Crystal record: V5RuGa2 (P-4m2)

V5RuGa2 was modelled from V5RuGe2 (P-4m2; itself a constructed crystal) by replacing Ge by Ga.

Method
The DFT code relaxed the cell in r2SCAN, with the DFT code's soft PAW datasets, plane waves to 500 eV, Gaussian smearing of 0.1 eV. A copy was also relaxed with the hybrid HSE06, PBEsol and the machine-learned potential PET-OMAD-S.

Computing times, on virtual CPUs of a shared AMD EPYC server
Method | k-points | One run
r2SCAN | 8×8×8 | 66 s on 1 CPU
PBEsol | 8×8×8 | 55 s on 1 CPU
r2SCAN+SOC | 8×8×8 | 92 s on 2 CPUs
HSEsol | 7×7×7 | 49 s on 6 CPUs
HSE06 | 7×7×7 | 53 s on 6 CPUs
PET-OMAD-S | n/a | under 1 s on 1 CPU
One run is the wall time to compute the 8-atom cell from scratch, at fixed geometry with those k-points, plus any analysis of its bands, orbitals and charges, which differs between methods.

HSE06 tends to make a metal's bands too wide and its moments too large, so a GGA is often nearer to measurement. The density of states is a broadened average over interpolated bands, and can be 20% or more from the value at the Fermi level itself.

Properties
Formation energy (eV/atom): r2SCAN gives −0.366, HSE06 gives −0.400, PBEsol gives −0.339, PET-OMAD-S gives −0.312
Volume per atom (Å³): r2SCAN gives 13.30, HSE06 gives 13.16, PBEsol gives 13.07, PET-OMAD-S gives 13.09
Bulk modulus (GPa): PBEsol gives 207, PET-OMAD-S gives 184
Density of states at E_F (states/eV per atom): r2SCAN gives 1.01, HSE06 gives 0.73, PBEsol gives 1.09
Shear modulus (GPa): PBEsol gives 91, PET-OMAD-S gives 81
Debye temperature from elasticity (K): PBEsol gives 480, PET-OMAD-S gives 453

It has no band gap in r2SCAN, and the states at the Fermi level are mainly V d. It has none in HSEsol or HSE06 either.

Stability
At 0 K, r2SCAN finds no imaginary vibration in a supercell of 216 atoms, though HSE06 finds it unstable, with imaginary vibration at the zone centre (down to 62i cm⁻¹).

Structure
{"space_group": "P-4m2 (No. 115)", "abc_angstrom": [4.711, 4.711, 4.794], "angles": [90, 90, 90], "sites": [["V", "1a", 0, 0, 0], ["V", "4k", 0.2511, 0.5, 0.2507], ["Ga", "2g", 0.5, 0, 0.2445], ["Ru", "1d", 0, 0, 0.5]]}